Relaxed structures from a DFT study of interstitial N at the coincidence interface of Al-terminated θ-CuAl2(001) with two sheets of graphene

They can include metastable forms and reference structures, such as a clean host or a free molecule. Learned potentials proposed many of the starting structures, and made any amorphous part.

A periodic cell (Al64Cu32N), relaxed in r2SCAN+rVV10:
97
Lattice="11.9776 0 0 0 11.9776 0 0 0 9.5793" pbc="T T T"
Al 8.094 1.01 0.012
Al 5.165 2.174 0.035
Al 3.999 5.104 0.013
Al 2.069 6.966 0.011
Al 0.903 9.893 0.032
Al 9.956 11.058 0.013
Cu 0.065 0.039 1.175
Cu 6.007 0.054 1.177
Cu 3.045 3.016 1.178
Cu 9.036 3.044 1.195
Cu 0.039 6.023 1.195
Cu 6.033 6.047 1.196
Cu 9.014 9.027 1.193
Cu 3.024 9.053 1.175
Al 3.991 0.997 2.401
Al 9.982 0.993 2.378
Al 0.992 2.094 2.401
Al 6.99 2.086 2.388
Al 5.073 4.001 2.389
Al 11.063 3.994 2.389
Al 2.089 5.073 2.381
Al 8.08 5.088 2.393
Al 3.981 6.995 2.381
Al 9.97 6.983 2.39
Al 0.995 8.069 2.388
Al 6.986 8.078 2.384
Al 5.078 9.979 2.4
Al 11.057 9.986 2.388
Al 2.083 11.072 2.397
Al 8.066 11.077 2.376
Cu 0.039 0.049 3.581
Cu 6.032 0.044 3.582
Cu 3.037 3.039 3.583
Cu 9.023 3.037 3.582
Cu 0.041 6.033 3.582
Cu 6.029 6.038 3.582
Cu 3.034 9.029 3.581
Cu 9.025 9.032 3.581
Al 2.08 0.999 4.767
Al 8.065 0.994 4.786
Al 5.082 2.092 4.761
Al 11.057 2.085 4.779
Al 0.997 3.998 4.777
Al 6.983 3.994 4.777
Al 3.984 5.074 4.785
Al 9.969 5.085 4.772
Al 2.087 6.995 4.784
Al 8.079 6.983 4.771
Al 5.069 8.07 4.779
Al 11.066 8.079 4.775
Al 0.987 9.978 4.758
Al 6.989 9.983 4.776
Al 3.987 11.07 4.766
Al 9.985 11.076 4.785
Cu 6.007 0.036 5.988
Cu 0.064 0.055 5.987
Cu 3.029 3.017 5.988
Cu 9.011 3.044 5.97
Cu 0.036 6.045 5.968
Cu 6.033 6.025 5.969
Cu 9.034 9.027 5.968
Cu 3.041 9.053 5.988
Al 0.908 2.175 7.129
Al 5.16 9.895 7.129
Al 9.954 1.012 7.152
Al 4.088 1.098 7.216
Al 6.992 2.091 7.175
Al 5.083 4.002 7.177
Al 11.014 4.039 7.166
Al 2.069 5.101 7.152
Al 8.074 5.085 7.169
Al 3.996 6.965 7.151
Al 9.97 6.983 7.169
Al 7.034 8.028 7.167
Al 0.989 8.066 7.178
Al 11.056 9.977 7.176
Al 1.978 10.971 7.215
Al 8.093 11.06 7.154
N 3.034 0.044 8.37
Cu 6.119 0.046 8.373
Cu 11.927 0.048 8.37
Cu 9.023 3.043 8.371
Cu 3.037 3.13 8.373
Cu 0.037 6.032 8.373
Cu 6.03 6.037 8.372
Cu 3.033 8.94 8.37
Cu 9.025 9.027 8.371
Al 1.982 1.1 9.527
Al 4.088 10.971 9.528
Al 11.057 2.095 9.564
Al 0.993 4.001 9.568
Al 7.033 4.044 9.576
Al 9.97 5.087 9.576
Al 8.077 6.985 9.574
Al 11.016 8.025 9.575
Al 5.078 8.069 9.568
Al 6.992 9.977 9.567

A periodic cell (Al64Cu32N), relaxed in r2SCAN+rVV10:
97
Lattice="11.9776 0 0 0 11.9776 0 0 0 9.5793" pbc="T T T"
Cu 0.023 0.015 1.198
Cu 6.011 0.04 1.179
Cu 3.007 3.044 1.177
Cu 8.992 3.021 1.179
Cu 5.988 6.025 1.178
Cu 0.002 6.051 1.194
Cu 2.982 9.03 1.198
Cu 9.017 9.014 1.195
Al 9.86 6.894 2.334
Al 2.144 11.153 2.339
Al 4.01 1.044 2.378
Al 9.947 0.999 2.385
Al 0.979 2.101 2.363
Al 6.947 2.083 2.38
Al 5.054 3.981 2.377
Al 11.025 3.964 2.361
Al 7.991 5.023 2.378
Al 2.052 5.066 2.382
Al 3.967 6.974 2.39
Al 1.065 7.966 2.424
Al 6.931 8.058 2.362
Al 5.068 9.989 2.362
Al 10.937 10.073 2.421
Al 8.032 11.068 2.385
Cu 6 0.04 3.582
Cu 0.014 0.129 3.582
Cu 3.009 3.036 3.58
Cu 8.995 3.03 3.582
Cu 0.009 5.938 3.579
Cu 6.001 6.025 3.582
N 0.015 9.025 3.579
Cu 3.099 9.022 3.583
Cu 8.906 9.021 3.578
Al 10.937 7.969 4.732
Al 1.068 10.074 4.737
Al 2.058 1.002 4.775
Al 7.991 1.04 4.787
Al 5.056 2.084 4.784
Al 11.028 2.103 4.802
Al 0.979 3.968 4.798
Al 6.951 3.983 4.786
Al 4.01 5.029 4.786
Al 9.942 5.066 4.776
Al 2.138 6.897 4.826
Al 8.032 6.977 4.778
Al 5.071 8.055 4.801
Al 6.932 9.985 4.796
Al 3.969 11.068 4.779
Al 9.867 11.149 4.824
Cu 0.006 0.015 5.964
Cu 5.993 0.039 5.985
Cu 3.009 3.024 5.984
Cu 8.994 3.044 5.985
Cu 6.013 6.026 5.984
Cu 0.019 6.052 5.963
Cu 2.983 9.014 5.966
Cu 9.019 9.032 5.963
Al 3.96 0.99 7.176
Al 9.956 0.997 7.173
Al 0.959 2.072 7.168
Al 6.946 2.084 7.182
Al 5.055 3.984 7.179
Al 11.041 3.995 7.168
Al 2.05 5.072 7.174
Al 8.04 5.072 7.177
Al 3.967 6.984 7.173
Al 9.942 6.975 7.186
Al 0.966 8.07 7.186
Al 6.961 8.074 7.167
Al 5.039 9.969 7.169
Al 11.039 9.974 7.186
Al 2.06 11.069 7.193
Al 8.036 11.062 7.175
Cu 0.012 0.039 8.371
Cu 6 0.035 8.371
Cu 3.005 3.035 8.369
Cu 8.996 3.03 8.372
Cu 0.01 6.03 8.368
Cu 6.001 6.031 8.372
Cu 3.007 9.02 8.372
Cu 8.993 9.023 8.369
Al 11.034 8.071 9.549
Al 2.051 0.998 9.565
Al 8.036 0.993 9.571
Al 5.054 2.084 9.563
Al 11.044 2.073 9.572
Al 0.957 3.995 9.569
Al 6.945 3.98 9.562
Al 3.963 5.072 9.564
Al 9.952 5.068 9.565
Al 2.057 6.972 9.553
Al 8.035 6.982 9.566
Al 5.041 8.075 9.575
Al 0.964 9.974 9.556
Al 6.959 9.968 9.575
Al 3.967 11.06 9.567
Al 9.944 11.069 9.552

A periodic cell (Al60C80Cu30N), relaxed in r2SCAN+rVV10 with the first 58 atoms held:
171
Lattice="5.9905 5.9905 0 -11.981 5.9905 0 -0.4196 -0.4196 19.7198" pbc="T T T"
C -1.664 1.918 14.944
C -3.055 2.309 14.935
C 0.729 2.502 14.941
C -0.66 2.914 14.92
C -5.859 3.106 14.927
C -7.25 3.51 14.918
C -1.061 4.307 14.917
C -2.451 4.716 14.936
C -7.655 4.902 14.927
C -9.041 5.315 14.938
C -0.06 5.302 14.94
C -5.254 5.507 14.93
C 3.722 5.499 14.941
C 2.335 5.91 14.925
C -2.864 6.102 14.932
C -4.254 6.506 14.918
C -9.45 6.704 14.92
C -10.842 7.105 14.925
C 1.934 7.302 14.92
C -8.452 7.706 14.935
C 0.545 7.71 14.938
C -4.659 7.897 14.932
C -6.044 8.309 14.936
C -2.257 8.504 14.942
C -8.843 9.097 14.944
C -6.454 9.7 14.917
C -7.846 10.1 14.92
C -5.459 10.701 14.94
C -1.261 0.516 14.996
C 1.737 3.51 14.996
C -3.456 3.708 14.985
C -4.858 4.113 14.963
C 1.332 4.911 14.953
C -6.648 5.902 14.963
C -11.84 6.102 14.953
C -0.46 6.701 14.998
C -1.862 7.109 14.981
C -7.053 7.305 14.985
C -3.652 8.898 14.981
C -4.059 10.301 14.998
Cu -1.098 0.675 17.244
Cu 1.895 3.673 17.244
Cu -3.961 3.789 17.232
Cu -6.971 6.799 17.232
Cu -0.973 6.787 17.231
Cu -3.974 9.788 17.231
Al -3.086 1.701 18.49
Al -6.033 2.825 18.484
Al -0.11 2.755 18.494
Al -7.935 4.728 18.484
Al -1.942 4.727 18.487
Al 3.975 4.66 18.494
Al -10.982 5.792 18.486
Al -4.933 5.828 18.483
Al 1.022 5.769 18.486
Al -9.06 7.675 18.49
Al -3.03 7.73 18.478
Al -6.034 8.819 18.487
Al 1.431 2.117 1.117
Al -1.538 3.203 1.094
Al -5.635 5.129 1.062
Al 0.342 5.117 1.11
Al -8.635 6.231 1.089
Al -2.634 6.234 1.089
Al 3.337 6.2 1.116
Al -4.528 8.129 1.089
Al 1.461 8.114 1.09
Al -7.556 9.221 1.093
Al -1.532 9.226 1.097
Al -5.649 11.104 1.11
Cu -3.58 4.172 2.247
Cu -6.588 7.183 2.248
Cu -0.603 1.163 2.313
Cu 2.383 4.167 2.313
Cu -0.586 7.171 2.278
Cu -3.59 10.176 2.279
Al -5.632 3.216 3.443
Al -7.543 5.132 3.444
Al -1.532 5.131 3.44
Al -4.551 6.211 3.411
Al -5.632 9.23 3.439
Al -2.626 2.124 3.464
Al 0.368 3.183 3.515
Al 4.403 5.142 3.514
Al -10.551 6.202 3.495
Al 1.429 6.202 3.493
Al -8.638 8.135 3.463
Al -2.612 8.149 3.466
Cu -3.576 4.171 4.607
Cu -6.591 7.187 4.608
Cu -0.598 1.16 4.729
Cu 2.379 4.174 4.728
Cu -0.606 7.172 4.68
Cu -3.59 10.157 4.681
Al -5.651 5.113 5.739
Al -4.572 2.141 5.805
Al -1.527 3.229 5.809
Al -8.621 6.193 5.805
Al -2.665 6.213 5.761
Al -4.547 8.098 5.759
Al -7.531 9.232 5.812
Al 1.446 2.126 5.913
Al 0.335 5.153 5.869
Al 3.344 6.219 5.911
Al -1.547 9.213 5.87
Al -5.612 11.102 5.87
Cu -3.603 4.165 6.989
Cu -6.593 7.157 6.994
Cu -0.586 1.17 7.209
Cu 2.387 4.185 7.208
Cu -0.67 7.201 7.162
Cu -3.56 10.093 7.161
Al -2.972 7.797 8.018
Al -2.679 2.175 8.092
Al 0.206 3.362 8.085
Al 4.574 4.985 8.089
Al -1.689 5.16 8.126
Al -10.432 6.225 8.11
Al 1.454 6.314 8.111
Al -8.586 8.084 8.094
Al -5.607 9.084 8.122
Al -5.534 3.128 8.179
Al -7.616 5.212 8.166
Al -4.88 5.871 8.327
N -6.111 4.639 9.013
C -1.21 0.571 11.636
C -2.602 0.974 11.641
C -0.206 1.574 11.634
C -0.61 2.966 11.635
C -2.003 3.37 11.645
C 1.786 3.566 11.635
C 0.393 3.97 11.631
C 2.789 4.569 11.633
C -2.409 4.763 11.646
C -0.012 5.363 11.63
C -10.389 5.767 11.633
C -1.405 5.767 11.633
C 2.385 5.962 11.634
C 0.991 6.367 11.633
C -10.794 7.161 11.634
C -9.791 8.163 11.64
C -6.003 8.357 11.645
C -7.395 8.762 11.644
C -4.998 9.361 11.633
C -7.799 10.155 11.634
C -5.403 10.754 11.63
C -6.796 11.159 11.631
C -3.007 2.368 11.652
C -4.401 2.774 11.677
C -7.199 3.566 11.707
C -8.591 3.969 11.669
C -4.806 4.165 11.718
C -6.197 4.568 11.738
C -3.803 5.166 11.679
C -8.996 5.362 11.657
C -6.601 5.96 11.717
C -7.992 6.364 11.676
C -4.206 6.56 11.669
C -5.599 6.963 11.678
C -1.809 7.161 11.651
C -3.202 7.564 11.657
C -8.398 7.759 11.651
C 0.586 7.761 11.658
C -0.806 8.165 11.67
C -3.604 8.956 11.65
Cu -1.037 0.728 19.623
Cu 1.947 3.732 19.624
Cu -3.994 3.765 19.589
Cu -6.997 6.767 19.588
Cu -1.003 6.761 19.603
Cu -3.999 9.757 19.603

A periodic cell (Al60C80Cu30N), relaxed in r2SCAN+rVV10 with the first 58 atoms held:
171
Lattice="5.9905 5.9905 0 -11.981 5.9905 0 -0.4196 -0.4196 19.7198" pbc="T T T"
C -1.664 1.918 14.944
C -3.055 2.309 14.935
C 0.729 2.502 14.941
C -0.66 2.914 14.92
C -5.859 3.106 14.927
C -7.25 3.51 14.918
C -1.061 4.307 14.917
C -2.451 4.716 14.936
C -7.655 4.902 14.927
C -9.041 5.315 14.938
C -0.06 5.302 14.94
C -5.254 5.507 14.93
C 3.722 5.499 14.941
C 2.335 5.91 14.925
C -2.864 6.102 14.932
C -4.254 6.506 14.918
C -9.45 6.704 14.92
C -10.842 7.105 14.925
C 1.934 7.302 14.92
C -8.452 7.706 14.935
C 0.545 7.71 14.938
C -4.659 7.897 14.932
C -6.044 8.309 14.936
C -2.257 8.504 14.942
C -8.843 9.097 14.944
C -6.454 9.7 14.917
C -7.846 10.1 14.92
C -5.459 10.701 14.94
C -1.261 0.516 14.996
C 1.737 3.51 14.996
C -3.456 3.708 14.985
C -4.858 4.113 14.963
C 1.332 4.911 14.953
C -6.648 5.902 14.963
C -11.84 6.102 14.953
C -0.46 6.701 14.998
C -1.862 7.109 14.981
C -7.053 7.305 14.985
C -3.652 8.898 14.981
C -4.059 10.301 14.998
Cu -1.098 0.675 17.244
Cu 1.895 3.673 17.244
Cu -3.961 3.789 17.232
Cu -6.971 6.799 17.232
Cu -0.973 6.787 17.231
Cu -3.974 9.788 17.231
Al -3.086 1.701 18.49
Al -6.033 2.825 18.484
Al -0.11 2.755 18.494
Al -7.935 4.728 18.484
Al -1.942 4.727 18.487
Al 3.975 4.66 18.494
Al -10.982 5.792 18.486
Al -4.933 5.828 18.483
Al 1.022 5.769 18.486
Al -9.06 7.675 18.49
Al -3.03 7.73 18.478
Al -6.034 8.819 18.487
Al 1.426 2.115 1.116
Al -1.542 3.214 1.103
Al -5.63 5.133 1.079
Al 0.353 5.11 1.101
Al -8.632 6.238 1.09
Al -2.639 6.225 1.09
Al 3.333 6.196 1.117
Al -4.534 8.119 1.088
Al 1.465 8.119 1.09
Al -7.544 9.215 1.102
Al -1.527 9.23 1.08
Al -5.654 11.116 1.102
Cu -3.596 10.175 2.249
Cu -0.614 1.174 2.313
Cu -3.586 4.171 2.276
Cu 2.393 4.156 2.314
Cu -6.588 7.175 2.275
Cu -0.586 7.162 2.25
Al -5.625 3.22 3.445
Al -7.537 5.136 3.441
Al -1.549 5.111 3.441
Al -2.632 8.127 3.41
Al -5.65 9.21 3.439
Al -2.631 2.144 3.495
Al 0.378 3.19 3.516
Al 4.413 5.15 3.516
Al -10.557 6.221 3.464
Al -4.571 6.189 3.466
Al 1.451 6.195 3.465
Al -8.615 8.129 3.492
Cu -0.594 7.152 4.609
Cu -3.606 10.166 4.606
Cu -0.605 1.186 4.73
Cu -3.593 4.179 4.681
Cu 2.408 4.164 4.729
Cu -6.578 7.167 4.679
Al -1.532 9.226 5.738
Al -4.556 2.152 5.807
Al 0.34 5.103 5.812
Al -8.604 6.205 5.804
Al -2.639 6.238 5.76
Al -4.52 8.123 5.761
Al -5.66 11.102 5.807
Al 1.444 2.122 5.913
Al -1.575 3.229 5.872
Al -5.637 5.124 5.867
Al 3.344 6.212 5.916
Al -7.525 9.182 5.869
Cu -0.595 7.178 6.993
Cu -3.584 10.171 6.986
Cu -0.612 1.185 7.212
Cu -3.628 4.239 7.162
Cu 2.409 4.159 7.211
Cu -6.519 7.134 7.162
Al -4.22 6.532 8.018
Al -2.751 2.114 8.11
Al 0.219 3.361 8.09
Al 4.596 4.978 8.085
Al -1.58 5.253 8.122
Al -10.504 6.163 8.094
Al 1.392 6.247 8.097
Al -8.648 8.015 8.109
Al -5.488 9.169 8.13
Al -5.564 3.133 8.168
Al -7.647 5.217 8.182
Al -2.314 8.461 8.319
N -7.075 3.701 9.009
C -1.188 0.578 11.635
C -2.58 0.982 11.636
C -0.184 1.581 11.633
C -2.985 2.375 11.636
C -0.589 2.974 11.629
C -1.982 3.378 11.629
C 1.808 3.573 11.635
C 0.415 3.977 11.634
C 2.811 4.576 11.632
C -2.386 4.772 11.633
C -3.78 5.176 11.65
C 0.011 5.37 11.644
C -10.368 5.774 11.648
C -1.382 5.775 11.644
C 2.407 5.969 11.636
C 1.014 6.374 11.646
C -10.773 7.168 11.637
C -8.376 7.766 11.636
C -9.77 8.171 11.636
C -5.979 8.365 11.633
C -7.373 8.77 11.629
C -4.976 9.369 11.644
C -7.777 10.162 11.629
C -5.381 10.762 11.645
C -6.774 11.166 11.635
C -4.379 2.78 11.659
C -7.177 3.574 11.737
C -8.568 3.977 11.713
C -4.784 4.174 11.676
C -6.175 4.576 11.716
C -8.973 5.368 11.674
C -6.577 5.967 11.677
C -7.971 6.372 11.66
C -4.182 6.569 11.655
C -5.575 6.972 11.65
C -1.785 7.17 11.678
C -3.178 7.573 11.672
C 0.608 7.768 11.673
C -0.783 8.173 11.712
C -3.581 8.966 11.679
Cu -1.045 0.734 19.623
Cu 1.955 3.726 19.624
Cu -3.996 3.764 19.599
Cu -6.997 6.765 19.598
Cu -1.003 6.759 19.593
Cu -4.001 9.757 19.593

A periodic cell (Al60C80Cu30N), relaxed in r2SCAN+rVV10 with the first 58 atoms held:
171
Lattice="5.9905 5.9905 0 -11.981 5.9905 0 -0.4196 -0.4196 19.7198" pbc="T T T"
C -1.664 1.918 14.944
C -3.055 2.309 14.935
C 0.729 2.502 14.941
C -0.66 2.914 14.92
C -5.859 3.106 14.927
C -7.25 3.51 14.918
C -1.061 4.307 14.917
C -2.451 4.716 14.936
C -7.655 4.902 14.927
C -9.041 5.315 14.938
C -0.06 5.302 14.94
C -5.254 5.507 14.93
C 3.722 5.499 14.941
C 2.335 5.91 14.925
C -2.864 6.102 14.932
C -4.254 6.506 14.918
C -9.45 6.704 14.92
C -10.842 7.105 14.925
C 1.934 7.302 14.92
C -8.452 7.706 14.935
C 0.545 7.71 14.938
C -4.659 7.897 14.932
C -6.044 8.309 14.936
C -2.257 8.504 14.942
C -8.843 9.097 14.944
C -6.454 9.7 14.917
C -7.846 10.1 14.92
C -5.459 10.701 14.94
C -1.261 0.516 14.996
C 1.737 3.51 14.996
C -3.456 3.708 14.985
C -4.858 4.113 14.963
C 1.332 4.911 14.953
C -6.648 5.902 14.963
C -11.84 6.102 14.953
C -0.46 6.701 14.998
C -1.862 7.109 14.981
C -7.053 7.305 14.985
C -3.652 8.898 14.981
C -4.059 10.301 14.998
Cu -1.098 0.675 17.244
Cu 1.895 3.673 17.244
Cu -3.961 3.789 17.232
Cu -6.971 6.799 17.232
Cu -0.973 6.787 17.231
Cu -3.974 9.788 17.231
Al -3.086 1.701 18.49
Al -6.033 2.825 18.484
Al -0.11 2.755 18.494
Al -7.935 4.728 18.484
Al -1.942 4.727 18.487
Al 3.975 4.66 18.494
Al -10.982 5.792 18.486
Al -4.933 5.828 18.483
Al 1.022 5.769 18.486
Al -9.06 7.675 18.49
Al -3.03 7.73 18.478
Al -6.034 8.819 18.487
Al 1.429 2.118 1.114
Al -1.547 3.215 1.103
Al -5.623 5.127 1.077
Al 0.344 5.121 1.115
Al -8.637 6.237 1.072
Al -2.627 6.22 1.106
Al 3.332 6.204 1.108
Al -4.517 8.113 1.073
Al 1.465 8.119 1.1
Al -7.547 9.222 1.089
Al -1.526 9.221 1.094
Al -5.651 11.111 1.097
Cu -6.584 7.171 2.241
Cu -3.584 10.173 2.243
Cu -0.615 1.179 2.301
Cu -3.581 4.168 2.289
Cu 2.382 4.172 2.301
Cu -0.578 7.168 2.292
Al -7.527 5.122 3.41
Al -10.553 6.217 3.442
Al -4.536 6.208 3.441
Al -8.629 8.138 3.445
Al -2.628 8.12 3.442
Al -5.624 9.207 3.415
Al -2.627 2.136 3.491
Al -5.602 3.197 3.489
Al 0.361 3.207 3.509
Al -1.557 5.141 3.495
Al 4.409 5.148 3.496
Al 1.444 6.2 3.494
Cu -6.589 7.162 4.607
Cu -3.58 10.173 4.608
Cu -0.598 1.17 4.71
Cu -3.58 4.167 4.693
Cu 2.403 4.171 4.71
Cu -0.587 7.162 4.693
Al -8.648 6.239 5.75
Al -5.63 5.125 5.794
Al -2.658 6.238 5.841
Al -4.536 8.119 5.754
Al -7.512 9.199 5.78
Al -1.545 9.205 5.798
Al -5.621 11.092 5.781
Al -4.525 2.112 5.862
Al 1.445 2.135 5.861
Al -1.529 3.202 5.871
Al 0.374 5.112 5.865
Al 3.383 6.18 5.94
Cu -6.594 7.154 7.002
Cu -3.576 10.176 7.003
Cu -0.578 1.113 7.193
Cu -3.582 4.193 7.157
Cu 2.471 4.157 7.19
Cu -0.616 7.163 7.156
Al -7.182 10.764 8.049
Al -2.681 2.09 8.118
Al 0.378 3.21 8.136
Al -5.7 3.289 8.083
Al -1.453 5.04 8.078
Al -7.561 5.152 8.051
Al -10.454 6.195 8.083
Al -4.624 6.152 8.136
Al 1.472 6.236 8.126
Al -8.599 8.051 8.084
Al -2.57 8.213 8.139
Al -5.291 8.867 8.348
N -4.053 7.635 9.013
C -1.204 0.548 11.645
C -2.597 0.951 11.639
C -0.202 1.551 11.643
C -3.002 2.345 11.636
C -4.396 2.75 11.64
C -0.606 2.944 11.643
C -1.999 3.348 11.643
C 1.791 3.544 11.644
C 0.398 3.948 11.644
C 2.795 4.546 11.642
C -0.007 5.34 11.647
C -10.385 5.745 11.648
C 2.391 5.939 11.637
C 0.997 6.343 11.635
C -10.79 7.139 11.642
C -8.393 7.736 11.645
C 0.591 7.737 11.641
C -9.787 8.141 11.643
C -7.794 10.132 11.65
C -7.195 3.543 11.671
C -8.589 3.945 11.68
C -4.8 4.143 11.662
C -6.192 4.545 11.67
C -2.403 4.742 11.66
C -3.796 5.148 11.682
C -8.992 5.34 11.654
C -1.4 5.745 11.663
C -6.594 5.939 11.672
C -7.989 6.343 11.65
C -4.199 6.538 11.722
C -5.591 6.941 11.699
C -1.807 7.138 11.692
C -3.196 7.541 11.731
C -0.802 8.141 11.666
C -5.996 8.334 11.683
C -7.389 8.739 11.657
C -3.6 8.933 11.715
C -4.992 9.338 11.691
C -5.397 10.731 11.665
C -6.79 11.136 11.653
Cu -1.042 0.735 19.618
Cu 1.947 3.731 19.62
Cu -3.996 3.762 19.604
Cu -6.994 6.764 19.585
Cu -1.001 6.761 19.609
Cu -3.998 9.756 19.588

A periodic cell (Al60C80Cu30N), relaxed in r2SCAN+rVV10 with the first 58 atoms held:
171
Lattice="5.9905 5.9905 0 -11.981 5.9905 0 -0.4196 -0.4196 19.7198" pbc="T T T"
C -1.664 1.918 14.944
C -3.055 2.309 14.935
C 0.729 2.502 14.941
C -0.66 2.914 14.92
C -5.859 3.106 14.927
C -7.25 3.51 14.918
C -1.061 4.307 14.917
C -2.451 4.716 14.936
C -7.655 4.902 14.927
C -9.041 5.315 14.938
C -0.06 5.302 14.94
C -5.254 5.507 14.93
C 3.722 5.499 14.941
C 2.335 5.91 14.925
C -2.864 6.102 14.932
C -4.254 6.506 14.918
C -9.45 6.704 14.92
C -10.842 7.105 14.925
C 1.934 7.302 14.92
C -8.452 7.706 14.935
C 0.545 7.71 14.938
C -4.659 7.897 14.932
C -6.044 8.309 14.936
C -2.257 8.504 14.942
C -8.843 9.097 14.944
C -6.454 9.7 14.917
C -7.846 10.1 14.92
C -5.459 10.701 14.94
C -1.261 0.516 14.996
C 1.737 3.51 14.996
C -3.456 3.708 14.985
C -4.858 4.113 14.963
C 1.332 4.911 14.953
C -6.648 5.902 14.963
C -11.84 6.102 14.953
C -0.46 6.701 14.998
C -1.862 7.109 14.981
C -7.053 7.305 14.985
C -3.652 8.898 14.981
C -4.059 10.301 14.998
Cu -1.098 0.675 17.244
Cu 1.895 3.673 17.244
Cu -3.961 3.789 17.232
Cu -6.971 6.799 17.232
Cu -0.973 6.787 17.231
Cu -3.974 9.788 17.231
Al -3.086 1.701 18.49
Al -6.033 2.825 18.484
Al -0.11 2.755 18.494
Al -7.935 4.728 18.484
Al -1.942 4.727 18.487
Al 3.975 4.66 18.494
Al -10.982 5.792 18.486
Al -4.933 5.828 18.483
Al 1.022 5.769 18.486
Al -9.06 7.675 18.49
Al -3.03 7.73 18.478
Al -6.034 8.819 18.487
Al 1.444 2.094 1.095
Al -1.542 3.211 1.089
Al -5.63 5.129 1.09
Al 0.34 5.11 1.081
Al -8.614 6.217 1.107
Al -2.64 6.229 1.091
Al 3.335 6.207 1.098
Al -4.53 8.128 1.104
Al 1.465 8.123 1.086
Al -7.527 9.196 1.092
Al -1.54 9.23 1.099
Al -5.637 11.096 1.11
Cu -0.588 7.175 2.249
Cu -0.595 1.16 2.283
Cu 2.403 4.148 2.255
Cu -3.583 4.177 2.273
Cu -6.568 7.161 2.3
Cu -3.586 10.167 2.303
Al -5.618 3.228 3.44
Al -1.543 5.121 3.441
Al 4.461 5.112 3.444
Al 1.449 6.198 3.416
Al -2.605 2.146 3.47
Al 0.359 3.196 3.453
Al -7.554 5.14 3.499
Al -10.543 6.194 3.49
Al -4.544 6.193 3.485
Al -8.601 8.103 3.462
Al -2.633 8.13 3.455
Al -5.602 9.174 3.504
Cu 2.423 4.154 4.614
Cu -0.589 7.174 4.609
Cu -0.595 1.161 4.686
Cu -3.575 4.155 4.678
Cu -6.569 7.143 4.714
Cu -3.59 10.156 4.715
Al 0.352 5.097 5.745
Al -4.531 2.093 5.759
Al 1.435 2.123 5.806
Al -2.614 6.176 5.804
Al 3.338 6.196 5.77
Al -7.499 9.205 5.807
Al -1.522 9.22 5.806
Al -1.533 3.204 5.871
Al -5.597 5.098 5.857
Al -8.617 6.208 5.898
Al -4.523 8.103 5.892
Al -5.632 11.123 5.868
Cu 2.409 4.15 6.998
Cu -0.591 7.145 6.992
Cu -0.652 1.19 7.17
Cu -3.545 4.087 7.157
Cu -6.559 7.143 7.189
Cu -3.58 10.16 7.19
Al -2.957 1.789 8.025
Al -5.593 3.081 8.113
Al -7.392 4.978 8.078
Al 4.36 5.111 8.106
Al -4.434 6.208 8.099
Al -10.5 6.293 8.108
Al -8.646 8.144 8.089
Al -2.591 8.068 8.078
Al -5.73 9.302 8.09
Al 0.459 3.126 8.161
Al -1.617 5.201 8.173
Al 1.122 5.865 8.331
N -0.107 4.629 9.011
C -4.479 2.869 11.646
C -8.671 4.067 11.643
C -4.883 4.262 11.646
C 4.101 4.262 11.649
C -6.276 4.666 11.648
C 5.105 5.266 11.642
C -9.076 5.46 11.634
C -10.47 5.865 11.635
C -6.68 6.059 11.64
C -8.073 6.463 11.635
C -5.677 7.062 11.638
C -8.479 7.856 11.646
C -6.082 8.455 11.631
C -7.475 8.86 11.64
C -3.684 9.054 11.644
C -5.078 9.459 11.629
C -5.483 10.852 11.633
C -1.289 0.668 11.655
C -2.682 1.071 11.659
C 1.107 1.268 11.662
C -0.286 1.673 11.671
C 2.109 2.271 11.674
C -3.084 2.465 11.653
C -0.689 3.065 11.704
C -2.081 3.468 11.673
C -7.279 3.663 11.654
C 1.703 3.663 11.707
C 0.313 4.067 11.739
C 2.708 4.666 11.676
C -2.485 4.861 11.674
C -3.879 5.265 11.652
C -0.091 5.459 11.736
C -1.482 5.864 11.705
C 2.305 6.058 11.674
C 0.911 6.461 11.695
C -4.284 6.658 11.651
C -1.887 7.257 11.68
C -3.28 7.661 11.662
C 0.508 7.856 11.664
C -0.885 8.261 11.667
Cu -1.037 0.727 19.61
Cu 1.956 3.726 19.602
Cu -3.998 3.766 19.598
Cu -6.989 6.757 19.608
Cu -1.005 6.765 19.592
Cu -3.998 9.756 19.613
